Relaxed structures from a DFT study of these cases:
- an O vacancy near the interface of amorphous HfO2 on amorphous InGaZnO4
- an O vacancy with added S near the interface of amorphous HfO2 on amorphous InGaZnO4

They can include metastable forms and reference structures, such as a clean host or a free molecule. Learned potentials proposed many of the starting structures, and made any amorphous part.

A periodic cell (Ga20Hf40In20O159SZn20, charge +4), relaxed in r2SCAN:
260
Lattice="11 0 0 0 11 0 0 0 26.3517" pbc="T T T"
O 7.887 1.037 0.085
O 6.032 8.359 0.141
In 1.713 9.266 0.238
O 4.368 5.642 0.434
O 5.212 0.05 0.474
Ga 0.785 4.302 0.692
O 3.417 8.215 0.687
O 10.256 5.509 0.765
In 9.583 2.036 0.942
Zn 5.233 1.988 1.021
O 0.177 7.86 1.176
O 7.623 9.734 1.546
Zn 6.924 7.459 1.629
O 7.113 5.376 1.743
In 4.836 9.537 1.825
In 1.884 0.976 1.909
O 0.698 2.762 1.942
In 9.681 9.465 1.905
O 0.774 10.188 1.897
O 1.753 5.325 1.972
Zn 7.274 0.566 2.074
Ga 8.963 5.45 2.149
O 3.625 2.135 2.184
In 3.621 6.52 2.165
O 8.691 7.366 2.409
O 6.561 2.354 2.468
O 9.17 3.607 2.612
Ga 0.656 6.752 2.581
O 9.279 0.748 2.655
Zn 2.858 3.752 2.829
O 5.282 7.71 2.826
O 3.237 10.437 2.857
Zn 6.129 4.157 2.965
O 2.06 7.705 3.26
O 5.827 10.844 3.409
O 4.42 4.806 3.485
O 10.393 5.869 3.632
Ga 1.698 9.551 3.572
Zn 4.281 1.015 3.697
In 0.028 3.784 3.726
Zn 8.134 2.45 3.901
O 10.326 9.185 3.962
O 1.256 0.583 4.083
O 1.888 3.913 4.542
In 10.219 0.297 4.559
In 9.056 7.522 4.575
In 5.746 7.284 4.791
Ga 6.847 10.399 4.824
O 7.411 6.031 5
O 7.294 8.683 4.976
O 6.784 3.274 5.104
O 8.195 0.661 5.217
O 10.154 2.589 5.153
O 3.852 6.534 5.324
O 3.8 1.915 5.41
O 2.17 9.381 5.413
In 3.582 4.445 5.557
In 2.08 0.589 6.021
Zn 5.553 2.085 6.101
Ga 2.993 7.912 6.13
Ga 7.131 4.688 6.22
O 5.992 0.073 6.351
O 0.02 10.677 6.444
O 9.886 7.456 6.51
O 4.779 8.43 6.717
Zn 0.36 8.753 6.725
Ga 10.72 3.046 6.841
Ga 7.877 0.903 7.066
O 5.471 4.943 7.073
O 1.788 7.455 7.413
Ga 4.865 10.116 7.449
O 1.092 1.906 7.482
O 0.035 4.743 7.457
O 2.97 4.281 7.621
O 8.313 4.816 7.636
Ga 9.709 6.054 7.636
O 9.339 2.087 7.705
O 3.154 10.737 7.671
O 6.658 2.186 7.757
Zn 5.464 6.927 7.751
Zn 1.658 5.669 8.108
O 8.563 10.531 8.073
In 10.551 0.398 8.364
Zn 2.333 2.655 8.719
Ga 4.544 4.434 8.703
O 7.073 7.29 8.726
O 0.628 9.562 8.84
In 8.093 3.186 9.054
O 5.686 10.373 9.067
In 7.517 9.207 9.234
Ga 2.414 9.978 9.224
O 4.504 6.221 9.323
Zn 5.75 1.313 9.35
O 4.268 2.684 9.359
O 10.193 6.74 9.371
O 3.695 8.793 9.849
O 2.088 5.638 10.095
Ga 10.878 8.382 10.055
O 6.259 4.408 10.195
O 10.473 1.099 10.313
O 7.589 1.483 10.265
O 2.503 0.33 10.41
Ga 3.077 7.158 10.527
O 1.712 2.856 10.601
O 9.172 3.978 10.591
In 6.219 6.692 10.631
O 9.257 9.184 10.614
Ga 9.505 5.767 10.802
Ga 4.845 9.878 11.031
O 1.368 8.08 11.095
O 6.421 8.807 11.122
In 8.977 0.258 11.346
Ga 1.396 4.475 11.308
O 5.204 0.735 11.35
In 3.508 1.948 11.373
Zn 0.969 0.749 11.516
O 8.101 6.576 11.575
S 5.995 4.095 11.79
Zn 6.613 1.867 11.945
O 10.876 5.271 11.987
O 4.326 6.698 11.963
O 4.414 3.92 12.065
In 9.69 3.207 12.469
O 0.331 10.195 12.532
In 8.437 8.462 12.565
O 4.015 9.453 12.64
Ga 1.094 8.548 12.919
O 0.151 1.888 13.111
O 8.075 2.08 13.105
O 2.022 4.147 13.123
Ga 3.422 5.456 13.079
O 8.276 10.532 13.106
O 2.891 1.176 13.252
O 10.361 7.718 13.29
Zn 5.223 8.149 13.343
O 1.983 6.807 13.435
O 7 8.08 13.916
Zn 10.767 0.003 14.111
O 9.767 4.387 14.133
Hf 10.978 5.99 14.057
Zn 3.346 10.459 14.133
Hf 1.779 2.408 14.36
O 1.768 9.008 14.736
Hf 7.836 0.909 14.807
O 7.005 5.183 14.769
O 4.009 5.549 14.814
O 4.606 8.172 15.232
O 5.989 2.518 15.311
Zn 7.667 7.045 15.29
Hf 2.818 7.316 15.4
O 9.483 0.089 15.503
O 1.073 0.575 15.606
O 3.346 2.734 15.662
Hf 5.401 4.379 15.748
O 1.203 5.954 15.717
O 9.567 6.337 15.669
O 8.8 2.442 15.803
Hf 8.597 4.426 15.833
O 6.425 10.944 15.851
O 0.759 3.115 15.978
O 3.892 10.641 15.99
Hf 4.783 1.347 16.546
Hf 5.555 9.265 16.657
Hf 10.461 1.608 16.785
Hf 1.138 9.808 16.812
O 7.331 8.163 16.903
O 6.934 4.964 17.186
O 2.358 8.091 17.168
O 10.638 8.275 17.174
Hf 0.013 6.266 17.329
Hf 2.252 3.455 17.399
O 9.895 4.517 17.426
O 4.405 4.191 17.515
O 10.596 10.796 17.834
O 4.89 7.542 17.862
O 5.944 1.612 18.121
O 3.407 1.985 18.237
Hf 8.932 8.875 18.188
O 1.693 5.218 18.314
O 2.24 10.375 18.317
O 9.3 1.996 18.405
Hf 6.46 6.454 18.426
O 0.844 2.414 18.464
O 5.083 10.032 18.511
O 7.936 10.518 18.615
Hf 3.445 8.623 19.04
O 8.115 7.282 19.218
Hf 5.153 3.223 19.266
Hf 10.113 3.68 19.33
O 10.53 6.116 19.332
Hf 9.644 0.438 19.708
Hf 6.337 0.321 19.826
Hf 2.59 0.804 19.783
O 5.66 5.303 19.76
O 1.616 7.897 19.761
O 9.949 9.173 19.918
O 8.579 4.663 20.22
O 6.805 2.54 20.265
Hf 1.362 5.901 20.307
O 4.561 1.32 20.419
O 0.558 0.233 20.594
O 4.242 7.612 20.626
O 3.059 9.995 20.628
O 9.749 2.234 20.833
O 4.015 3.824 20.809
O 0.508 4.095 20.786
Hf 9.213 6.501 20.935
O 8.098 0.218 21.018
Hf 0.686 9.189 21.122
O 2.279 1.989 21.44
O 5.999 9.892 21.447
Hf 4.607 5.717 21.631
O 0.089 7.008 21.711
Hf 7.655 3.557 21.773
O 7.988 7.766 21.888
Hf 0.414 2.26 21.977
O 2.503 5.956 21.951
O 6.499 5.195 22.224
Hf 4.187 9.214 22.278
Hf 4.142 2.346 22.373
Hf 7.891 9.736 22.419
O 2.062 8.689 22.59
O 10.1 9.54 22.568
O 8.916 5.361 22.694
O 4.046 0.22 22.86
O 6.199 2.476 22.909
O 5.063 7.35 23.075
O 4.133 4.292 23.225
O 8.791 2.783 23.308
Hf 1.522 6.942 23.444
O 0.599 0.785 23.486
Hf 7.202 6.674 23.539
O 0.473 3.396 23.593
O 8.508 0.03 24.052
O 7.181 8.724 24.107
O 3.271 2.115 24.338
Hf 9.665 4.378 24.396
Hf 10.389 10.38 24.419
O 0.081 5.988 24.55
O 3.975 9.24 24.51
O 6.125 0.297 24.577
Hf 7.325 1.979 24.586
O 2.93 6.325 24.704
Hf 4.136 0.217 24.888
O 5.886 5.831 24.897
O 0.606 8.584 24.901
Hf 1.205 2.006 25.046
O 8.536 6.327 25.087
Hf 3.939 4.3 25.192
Hf 4.571 7.391 25.315
O 8.138 3.649 25.57
O 5.514 3.05 25.777
Hf 10.156 7.234 25.841
Hf 7.253 9.989 25.799
O 10.672 3.231 25.918
O 9.281 9.179 25.918
O 10.828 0.695 25.973
O 2.199 3.668 26.029
O 2.395 0.334 26.136
Zn 6.705 4.744 26.304

A periodic cell (Ga20Hf40In20O159SZn20, charge +2), relaxed in r2SCAN:
260
Lattice="11 0 0 0 11 0 0 0 26.3517" pbc="T T T"
O 7.908 1.036 0.067
O 6.055 8.357 0.132
In 1.725 9.268 0.251
O 4.378 5.654 0.426
O 5.218 0.05 0.466
Ga 0.809 4.301 0.71
O 3.436 8.218 0.672
O 10.281 5.518 0.764
Zn 5.239 1.996 1.024
In 9.577 2.059 0.953
O 0.191 7.871 1.159
O 7.639 9.756 1.535
Zn 6.932 7.446 1.632
O 7.135 5.377 1.74
In 4.845 9.54 1.821
In 1.881 0.986 1.923
In 9.688 9.476 1.9
O 0.762 10.21 1.883
O 0.715 2.776 1.962
O 1.778 5.33 1.98
Zn 7.275 0.575 2.079
O 3.637 2.125 2.191
Ga 8.982 5.458 2.151
In 3.642 6.523 2.185
O 6.613 2.381 2.393
O 8.72 7.385 2.37
O 9.206 3.623 2.621
Ga 0.669 6.758 2.563
O 9.269 0.792 2.687
O 5.304 7.724 2.818
O 3.226 10.426 2.84
Zn 2.908 3.744 2.872
Zn 6.183 4.155 3.023
O 2.052 7.746 3.211
O 5.837 10.85 3.403
O 4.454 4.824 3.479
O 10.41 5.881 3.623
Ga 1.675 9.568 3.589
Zn 4.25 0.965 3.716
In 0.062 3.799 3.764
Zn 8.177 2.431 3.902
O 10.327 9.207 3.949
O 1.249 0.578 4.097
In 10.214 0.306 4.599
O 1.936 3.941 4.562
In 9.061 7.533 4.554
O 7.414 6.028 4.84
In 5.732 7.287 4.809
Ga 6.839 10.395 4.839
O 6.763 3.269 5.02
O 7.295 8.677 4.964
O 10.16 2.604 5.175
O 3.772 6.633 5.181
O 8.19 0.644 5.254
O 3.779 1.83 5.404
O 2.15 9.395 5.424
In 3.608 4.562 5.594
In 2.065 0.591 6.071
Zn 5.527 2.064 6.075
Ga 7.133 4.717 6.106
Ga 2.995 7.945 6.16
O 5.961 0.024 6.349
O 9.915 7.475 6.469
O 0 10.699 6.483
O 4.79 8.392 6.746
Zn 0.366 8.774 6.782
Ga 10.667 3.059 6.899
O 5.454 5.045 6.881
Ga 7.856 0.874 7.118
O 8.425 4.787 7.403
O 1.799 7.447 7.427
O 1.065 1.922 7.52
O 0.101 4.756 7.459
Ga 4.869 10.085 7.495
Ga 9.764 6.062 7.59
O 9.297 2.088 7.748
O 6.61 2.155 7.691
O 3.061 4.289 7.651
O 3.146 10.681 7.689
Zn 5.495 6.916 7.829
Zn 1.731 5.658 8.159
O 8.531 10.513 8.15
In 10.517 0.414 8.432
Zn 2.321 2.683 8.745
Ga 4.692 4.39 8.732
O 7.113 7.188 8.781
O 0.611 9.564 8.842
In 7.971 3.315 8.994
O 5.723 10.357 9.09
O 4.451 6.233 9.335
O 10.168 6.776 9.334
In 7.51 9.1 9.291
Ga 2.4 9.981 9.274
Zn 5.717 1.316 9.356
O 4.211 2.618 9.356
O 6.329 4.424 9.641
O 3.703 8.837 9.895
O 2.045 5.679 10.131
Ga 10.867 8.396 10.08
O 7.486 1.625 10.27
O 2.388 0.394 10.375
O 10.362 1.07 10.39
O 9.252 3.973 10.484
Ga 3.122 7.163 10.525
O 1.65 2.877 10.639
Ga 9.49 5.768 10.744
In 6.221 6.306 10.688
O 9.252 9.189 10.652
O 1.369 8.105 11.094
Ga 4.917 9.876 11.074
O 6.441 8.751 11.167
In 8.745 0.33 11.343
Ga 1.356 4.499 11.32
O 5.214 0.759 11.379
In 3.485 1.936 11.359
Zn 0.889 0.745 11.543
O 8.102 6.512 11.607
Zn 6.5 2.217 11.88
O 10.838 5.327 11.953
O 4.293 6.707 12.001
O 4.062 3.971 12.082
In 9.674 3.209 12.392
In 8.409 8.429 12.543
O 0.409 10.188 12.599
S 5.657 4.126 12.675
O 4.056 9.476 12.675
Ga 1.084 8.531 12.934
O 8.075 2.019 12.995
O 0.068 1.859 13.149
Ga 3.314 5.461 13.102
O 2.832 1.192 13.247
O 8.367 10.5 13.165
O 1.751 4.247 13.264
O 10.363 7.689 13.318
Zn 5.232 8.087 13.304
O 1.977 6.848 13.453
Hf 0.017 5.932 14.024
O 7.003 8.103 13.955
O 9.757 4.361 14.1
Zn 3.322 10.48 14.121
Zn 10.613 10.948 14.081
Hf 1.698 2.404 14.34
Hf 7.797 0.931 14.776
O 7.1 5.219 14.759
O 3.945 5.55 14.841
O 1.772 9.001 14.793
O 4.618 8.157 15.231
O 6.056 2.459 15.337
Zn 7.764 7.076 15.279
Hf 2.827 7.317 15.422
O 9.419 0.078 15.549
O 1.015 0.544 15.621
O 3.31 2.667 15.634
Hf 5.446 4.362 15.589
O 1.227 5.934 15.729
O 9.615 6.315 15.677
O 8.806 2.435 15.78
Hf 8.641 4.42 15.831
O 6.429 10.924 15.838
O 0.735 3.084 16.016
O 3.897 10.639 15.991
Hf 4.785 1.353 16.534
Hf 5.561 9.258 16.626
Hf 10.437 1.558 16.762
Hf 1.145 9.797 16.801
O 7.353 8.161 16.911
O 6.95 4.949 17.143
O 2.37 8.078 17.203
O 10.647 8.266 17.172
Hf 0.037 6.262 17.314
Hf 2.272 3.432 17.374
O 4.461 4.12 17.409
O 9.918 4.516 17.444
O 4.907 7.541 17.862
O 10.581 10.764 17.853
O 5.958 1.593 18.123
O 3.433 1.984 18.234
Hf 8.95 8.882 18.182
O 1.726 5.191 18.323
O 2.247 10.379 18.316
O 9.324 1.994 18.412
Hf 6.49 6.446 18.369
O 0.899 2.388 18.515
O 5.095 10.023 18.512
O 7.945 10.517 18.628
Hf 3.463 8.634 19.031
Hf 5.172 3.231 19.218
O 8.14 7.264 19.203
Hf 10.157 3.671 19.324
O 10.563 6.112 19.333
Hf 9.649 0.437 19.714
O 5.664 5.313 19.715
Hf 6.334 0.319 19.81
Hf 2.58 0.823 19.762
O 1.632 7.895 19.77
O 9.954 9.157 19.934
O 8.614 4.655 20.216
O 6.812 2.553 20.251
Hf 1.388 5.895 20.295
O 4.564 1.319 20.412
O 0.559 0.234 20.603
O 4.249 7.619 20.628
O 3.051 10.002 20.63
O 9.758 2.237 20.842
O 4.037 3.827 20.781
O 0.525 4.098 20.805
Hf 9.234 6.499 20.919
O 8.099 0.226 21.023
Hf 0.707 9.188 21.115
O 2.289 1.993 21.443
O 6.009 9.883 21.447
Hf 4.627 5.718 21.604
O 0.105 7.006 21.715
Hf 7.678 3.551 21.756
O 2.523 5.956 21.946
O 8.005 7.761 21.881
Hf 0.426 2.263 21.98
O 6.517 5.197 22.195
Hf 4.198 9.215 22.268
Hf 4.159 2.346 22.352
Hf 7.907 9.733 22.41
O 2.074 8.69 22.595
O 10.114 9.541 22.572
O 8.928 5.359 22.692
O 4.06 0.223 22.854
O 6.217 2.477 22.898
O 5.083 7.345 23.067
O 4.151 4.292 23.208
O 8.805 2.786 23.311
Hf 1.534 6.941 23.432
O 0.614 0.788 23.49
Hf 7.214 6.67 23.527
O 0.481 3.397 23.601
O 8.518 0.03 24.042
O 7.196 8.723 24.098
O 3.281 2.119 24.327
Hf 9.676 4.383 24.398
Hf 10.4 10.383 24.42
O 0.094 5.993 24.545
O 3.996 9.242 24.501
O 6.135 0.303 24.572
Hf 7.336 1.983 24.582
O 2.947 6.323 24.692
Hf 4.144 0.221 24.882
O 5.901 5.822 24.889
O 0.619 8.591 24.902
Hf 1.215 2.008 25.052
O 8.549 6.328 25.078
Hf 3.952 4.305 25.178
Hf 4.587 7.39 25.313
O 8.15 3.652 25.573
O 5.521 3.051 25.766
Hf 10.167 7.239 25.835
Hf 7.265 9.994 25.792
O 10.688 3.24 25.93
O 9.289 9.182 25.908
O 10.828 0.708 25.971
O 2.215 3.671 26.027
O 2.403 0.34 26.13
Zn 6.707 4.738 26.315

A periodic cell (Ga20Hf40In20O159SZn20, charge +2), relaxed in r2SCAN:
260
Lattice="11 0 0 0 11 0 0 0 26.3517" pbc="T T T"
O 7.907 1.032 0.072
O 6.074 8.361 0.102
In 1.733 9.273 0.265
O 4.375 5.683 0.433
O 5.209 0.053 0.476
Ga 0.834 4.316 0.721
O 3.462 8.243 0.673
O 10.311 5.535 0.796
Zn 5.247 1.998 1.031
In 9.561 2.1 0.959
O 0.22 7.899 1.12
O 7.629 9.765 1.532
Zn 6.979 7.473 1.606
O 7.175 5.403 1.698
In 4.854 9.551 1.847
In 1.879 1.016 1.936
In 9.695 9.525 1.876
O 0.748 10.254 1.863
O 0.73 2.811 1.979
O 1.823 5.357 1.968
Zn 7.277 0.577 2.098
O 3.653 2.135 2.198
Ga 8.998 5.484 2.211
In 3.649 6.584 2.211
O 8.789 7.436 2.295
O 6.625 2.395 2.398
Ga 0.679 6.769 2.511
O 9.22 3.635 2.646
O 9.266 0.797 2.67
O 5.371 7.73 2.789
O 3.204 10.435 2.835
Zn 2.947 3.762 2.872
Zn 6.22 4.193 2.966
O 2.014 7.82 3.144
O 5.843 10.838 3.421
O 4.503 4.881 3.453
O 10.456 5.907 3.612
Ga 1.619 9.608 3.586
Zn 4.234 0.93 3.722
In 0.099 3.824 3.794
Zn 8.155 2.451 3.902
O 10.351 9.262 3.938
O 1.209 0.631 4.092
O 7.668 5.979 4.546
In 9.121 7.586 4.511
In 10.182 0.351 4.613
O 1.994 3.999 4.555
In 5.809 7.192 4.766
Ga 6.826 10.377 4.875
O 6.753 3.31 5.037
O 3.697 6.859 4.965
O 7.302 8.655 5.009
O 8.156 0.686 5.242
O 10.153 2.63 5.185
O 3.745 1.732 5.394
O 2.075 9.474 5.435
In 3.656 4.828 5.5
Ga 7.264 4.83 5.939
In 2.006 0.648 6.083
Zn 5.431 2.174 6.063
Ga 3.012 8.056 6.132
O 5.649 5.65 6.349
O 5.987 0.085 6.375
O 9.912 7.546 6.462
O 10.936 10.769 6.522
Zn 0.38 8.847 6.743
O 4.742 8.516 6.781
Ga 10.605 3.063 6.921
Ga 7.741 0.976 7.1
O 0.087 4.782 7.316
O 8.347 4.913 7.428
O 1.805 7.51 7.39
O 3.258 4.518 7.495
Ga 9.788 6.099 7.537
Ga 4.846 10.195 7.52
O 0.964 1.937 7.602
O 6.482 2.267 7.692
O 3.124 10.812 7.719
O 9.199 2.161 7.781
Zn 5.54 6.999 7.761
Zn 1.719 5.665 7.986
O 8.468 10.613 8.113
In 10.395 0.444 8.514
O 7.067 7.317 8.87
O 0.643 9.648 8.86
In 7.825 3.424 8.982
Zn 2.014 2.284 9.115
Ga 4.204 4.542 9.119
O 5.674 10.542 9.114
O 4.514 6.438 9.292
O 10.305 6.709 9.261
In 7.552 9.211 9.267
Ga 2.42 10.081 9.287
Zn 5.527 1.546 9.38
O 3.873 2.718 9.505
O 6.052 4.388 9.717
O 2.294 5.55 9.91
Ga 10.963 8.339 9.984
O 3.734 9.027 10.013
O 2.225 0.556 10.332
O 7.318 1.798 10.275
Ga 3.201 7.247 10.436
O 9.193 3.985 10.461
O 10.095 1.015 10.571
In 6.316 6.269 10.622
O 9.395 9.128 10.568
Ga 9.645 5.727 10.712
O 1.236 2.831 10.893
O 1.456 7.962 11.016
Ga 5.013 10.14 11.085
O 6.839 9.581 11.245
Ga 1.63 4.548 11.342
In 8.308 0.268 11.367
O 5.098 1.032 11.424
O 8.22 6.588 11.415
Zn 0.717 0.583 11.585
In 3.309 2.057 11.573
O 0.05 5.358 11.846
Zn 6.445 2.457 11.929
O 3.407 4.193 11.898
O 4.551 6.899 11.88
In 9.841 2.936 12.167
In 8.658 8.384 12.463
O 4.321 9.628 12.731
O 0.65 10.039 12.69
O 8.011 1.861 12.945
S 6.154 4.489 12.876
Ga 1.183 8.319 12.905
Ga 3.821 5.567 13.006
O 10.963 1.625 13.335
O 10.492 7.54 13.316
O 8.596 10.384 13.259
O 2.812 1.17 13.385
O 2.187 6.7 13.377
Zn 5.421 8.241 13.362
O 1.38 4.042 13.625
O 7.192 7.769 13.765
O 9.594 4.277 13.876
Hf 0.102 5.657 13.947
Zn 10.498 10.729 14.027
Zn 3.23 10.392 14.118
O 6.828 4.657 14.374
Hf 1.578 2.288 14.473
Hf 7.746 0.832 14.757
O 1.849 8.854 14.798
O 3.988 5.453 14.85
O 4.697 8.019 15.205
O 5.943 2.263 15.325
Zn 8.115 7.406 15.297
Hf 2.858 7.194 15.422
O 9.568 6.174 15.576
O 9.304 10.912 15.617
O 0.95 0.365 15.679
O 8.747 2.339 15.747
O 3.349 2.665 15.747
Hf 5.176 4.098 15.717
Hf 8.567 4.322 15.651
O 1.209 5.911 15.728
O 6.388 10.775 15.802
O 3.826 10.479 16.015
O 0.688 2.878 16.253
Hf 4.754 1.149 16.607
Hf 5.519 9.152 16.649
Hf 10.318 1.32 16.716
O 6.869 5.015 16.77
Hf 1.193 9.666 16.825
O 7.406 8.2 16.881
O 10.638 8.153 17.13
O 2.497 8.024 17.217
Hf 10.947 6.134 17.27
O 9.758 4.45 17.38
Hf 2.244 3.312 17.521
O 4.401 4.142 17.562
O 5 7.517 17.941
O 10.542 10.615 17.898
O 6 1.564 18.118
O 3.486 1.858 18.241
Hf 8.992 8.883 18.199
O 1.622 5.097 18.323
Hf 6.533 6.344 18.293
O 9.428 1.933 18.41
O 2.204 10.332 18.364
O 5.053 10.057 18.47
O 7.952 10.497 18.673
O 1.075 2.318 18.854
O 8.144 7.204 19.142
Hf 3.472 8.62 19.076
Hf 5.186 3.148 19.278
Hf 10.171 3.648 19.314
O 10.539 6.062 19.299
O 5.77 5.221 19.667
Hf 6.354 0.294 19.845
Hf 9.664 0.403 19.77
Hf 2.546 0.818 19.792
O 1.631 7.871 19.766
O 9.932 9.084 19.98
O 8.617 4.609 20.19
O 6.848 2.487 20.264
Hf 1.367 5.883 20.301
O 4.577 1.312 20.44
O 4.249 7.567 20.635
O 0.546 0.181 20.653
O 3.057 9.973 20.657
O 9.755 2.231 20.84
O 4.04 3.821 20.793
O 0.475 4.124 20.852
Hf 9.223 6.47 20.896
O 8.113 0.212 21.061
Hf 0.707 9.143 21.141
O 6.015 9.857 21.436
O 2.299 1.967 21.503
Hf 4.631 5.696 21.614
O 0.097 6.983 21.695
Hf 7.7 3.528 21.765
O 2.517 5.929 21.944
O 7.997 7.728 21.86
Hf 0.429 2.274 21.991
O 6.523 5.177 22.184
Hf 4.203 9.205 22.294
Hf 4.164 2.332 22.388
Hf 7.93 9.694 22.419
O 2.079 8.657 22.605
O 10.112 9.511 22.592
O 8.933 5.329 22.672
O 4.079 0.207 22.868
O 6.233 2.471 22.901
O 5.091 7.327 23.07
O 4.16 4.287 23.224
O 8.825 2.77 23.314
Hf 1.541 6.912 23.447
O 0.606 0.794 23.499
Hf 7.214 6.65 23.524
O 0.498 3.403 23.608
O 8.52 0.018 24.045
O 7.216 8.702 24.089
O 3.299 2.104 24.344
Hf 9.692 4.375 24.399
Hf 10.408 10.383 24.434
O 3.996 9.23 24.502
O 6.136 0.296 24.579
Hf 7.353 1.961 24.588
O 0.091 5.991 24.552
O 2.954 6.317 24.692
Hf 4.145 0.208 24.904
O 5.903 5.805 24.887
O 0.618 8.592 24.902
Hf 1.221 2.007 25.066
O 8.553 6.296 25.069
Hf 3.975 4.312 25.202
Hf 4.598 7.384 25.335
O 8.184 3.619 25.585
O 5.543 3.057 25.777
Hf 10.162 7.239 25.847
Hf 7.27 9.993 25.794
O 10.709 3.256 25.939
O 9.287 9.185 25.909
O 10.814 0.725 25.971
O 2.235 3.667 26.035
O 2.396 0.345 26.13
Zn 6.759 4.741 26.293
